Relaxed structures from a DFT study of the aqueous equilibrium [MoOCl2(H2O)3] + Cl⁻ + H⁺ ⇌ [MoCl3(OH)(H2O)2] + H2O

They can include metastable forms and fragments. Learned potentials proposed many of the starting structures.

A dissolved species (3 Cl, 5 H, 1 Mo and 3 O atoms, triplet), relaxed in B3LYP-D4 in a continuum of water:
12
pbc="F F F"
Mo 0.055 -0.114 0.617
Cl 0.67 1.054 2.598
Cl -2.113 0.831 0.552
Cl 2.293 -0.497 -0.045
O -0.53 -1.225 -1.2
O 0.445 1.747 -0.654
O -0.29 -1.692 1.563
H -1.324 -0.924 -1.675
H 0.152 -1.37 -1.88
H -0.32 2.186 -1.064
H 1.129 1.695 -1.343
H -0.167 -1.691 2.531

A dissolved species (3 Cl, 3 H, 1 Mo and 2 O atoms, triplet), relaxed in B3LYP-D4 in a continuum of water:
9
pbc="F F F"
Mo 0.053 0.089 0.763
Cl 0.671 -2.117 1.03
Cl -2.16 0.725 0.875
Cl 0.532 0.688 2.991
O 1.284 1.279 0.035
O -0.347 -0.428 -1.358
H -1.207 -0.18 -1.741
H 1.346 1.283 -0.941
H -0.171 -1.338 -1.654

A dissolved species (3 Cl, 5 H, 1 Mo and 3 O atoms, triplet), relaxed in B3LYP-D4 in a continuum of water:
12
pbc="F F F"
Mo 0.676 -0.057 -0.279
Cl 1.95 0.04 -2.287
Cl -0.125 -2.25 -0.678
Cl 0.559 2.292 -0.026
O -0.489 -0.146 1.593
O -1.217 0.407 -1.48
O 2.217 -0.433 0.719
H 2.096 -0.528 1.683
H -1.731 1.193 -1.227
H -1.863 -0.309 -1.601
H -1.13 -0.871 1.697
H -0.943 0.663 1.886

A dissolved species (3 Cl, 5 H, 1 Mo and 3 O atoms, triplet), relaxed in B3LYP-D4 in a continuum of water:
12
pbc="F F F"
Mo 0.048 -0.579 -0.416
Cl -2.292 -0.681 0.188
Cl -0.355 -1.102 -2.65
Cl 2.403 -0.169 -0.771
O 0.389 -2.289 0.272
O -0.264 1.531 -0.92
O 0.339 0.309 1.539
H 1.101 0.899 1.683
H -0.423 0.713 1.99
H 0.477 2.162 -0.904
H -1.054 2.011 -0.617
H -0.37 -2.804 0.605

A dissolved species (3 Cl, 5 H, 1 Mo and 3 O atoms, singlet), relaxed in B3LYP-D4 in a continuum of water:
12
pbc="F F F"
Mo -0.324 0.181 -0.663
Cl 0.114 2.463 -0.25
Cl -2.547 0.554 -1.419
Cl 0.558 0.249 -2.88
O -0.371 -1.63 -0.463
O -1.114 0.246 1.401
O 1.761 -0.06 0.058
H -0.042 -2.274 0.19
H -0.526 -0.072 2.107
H -1.978 -0.171 1.556
H 1.996 0.327 0.918
H 2.473 0.186 -0.556

A dissolved species (3 Cl, 5 H, 1 Mo and 3 O atoms, singlet), relaxed in B3LYP-D4 in a continuum of water:
12
pbc="F F F"
Mo -0.046 -0.589 -0.491
Cl -2.422 -0.187 -0.323
Cl -0.29 -0.955 -2.825
Cl 2.305 -0.141 -0.823
O 0.037 -2.265 0.128
O -0.104 1.581 -0.817
O 0.165 0.109 1.545
H 0.978 0.56 1.83
H -0.58 0.542 1.997
H 0.7 2.104 -0.655
H -0.859 2.088 -0.471
H 0.116 -2.848 0.904

A dissolved species with 12 outer waters (3 Cl, 29 H, 1 Mo and 15 O atoms, triplet), relaxed in B3LYP-D4 in a continuum of water:
48
pbc="F F F"
Mo 0.225 0.16 -2.478
Cl 0.33 0.528 -4.806
Cl -1.165 -1.813 -2.778
Cl 1.542 2.188 -2.04
O -0.208 -0.004 -0.39
O -1.522 1.399 -2.41
O 1.783 -0.859 -2.242
H 1.735 -1.854 -2.099
H -1.428 2.396 -2.336
H -2.311 1.172 -1.844
H -1.082 -0.443 -0.159
H -0.153 0.861 0.129
O 2.597 1.421 1.845
H 2.889 0.812 1.122
H 1.732 1.767 1.555
O -2.474 -1.271 0.161
H -2.466 -1.908 -0.574
H -2.339 -1.798 0.995
O -2.473 3.279 0.46
H -3.036 3.74 1.099
H -2.985 2.494 0.146
O 1.839 -3.465 -1.733
H 0.94 -3.804 -1.599
H 2.239 -3.422 -0.829
O -1.826 -2.569 2.42
H -1.922 -3.532 2.383
H -0.862 -2.394 2.271
O 0.058 2.329 0.776
H -0.848 2.727 0.799
H 0.487 2.729 -0.004
O 2.934 -2.98 0.723
H 2.136 -2.663 1.22
H 3.377 -3.623 1.297
O 0.732 -1.839 1.806
H 0.556 -1.211 1.079
H 1.085 -1.284 2.551
O 3.518 -0.322 -0.087
H 3.48 -1.236 0.267
H 2.948 -0.367 -0.885
O -1.49 4.017 -2.022
H -0.582 4.345 -1.933
H -1.835 3.955 -1.101
O -3.548 1.041 -0.702
H -3.33 0.173 -0.282
H -4.461 0.974 -1.018
O 1.839 -0.331 3.766
H 1.198 0.109 4.345
H 2.149 0.375 3.138

A dissolved species with 12 outer waters (3 Cl, 29 H, 1 Mo and 15 O atoms, triplet), relaxed in B3LYP-D4 in a continuum of water:
48
pbc="F F F"
Mo 1.307 -1.338 -0.963
Cl 2.771 -1.467 -2.802
Cl -0.473 -2.417 -2.209
Cl 3.028 -0.117 0.314
O -0.098 -0.909 0.615
O 0.533 0.525 -1.639
O 1.672 -2.949 -0.066
H 2.199 -2.926 0.793
H 0.467 1.314 -1.001
H -0.353 0.52 -2.106
H -0.478 -1.702 1.09
H -0.866 -0.292 0.429
O 0.079 2.515 -0.037
H 0.666 2.573 0.754
H 0.041 3.4 -0.48
O -1.946 0.839 -2.55
H -2.24 0.805 -1.607
H -2.382 0.1 -3
O -0.088 -4.989 0.396
H 0.602 -4.341 0.113
H 0.392 -5.658 0.908
O 1.723 1.996 -3.812
H 1.511 1.41 -3.058
H 2.434 2.569 -3.487
O -0.808 3.184 -3.675
H -1.306 2.42 -3.318
H 0.098 2.825 -3.817
O -2.046 0.838 0.153
H -2.733 0.944 0.852
H -1.433 1.608 0.215
O -3.995 1.007 2.079
H -4.563 1.79 1.997
H -3.632 1.064 2.977
O 0.833 -2.82 3.935
H 0.719 -1.977 4.4
H 0.083 -2.864 3.296
O -0.169 4.761 -1.537
H -0.919 5.323 -1.29
H -0.471 4.257 -2.338
O -1.061 -3.003 1.942
H -0.829 -3.82 1.424
H -2.018 -3.03 2.092
O 2.973 -2.846 2.243
H 2.234 -2.799 2.903
H 3.326 -1.943 2.197
O 1.766 2.248 2.098
H 2.165 1.448 1.7
H 1.284 1.924 2.875
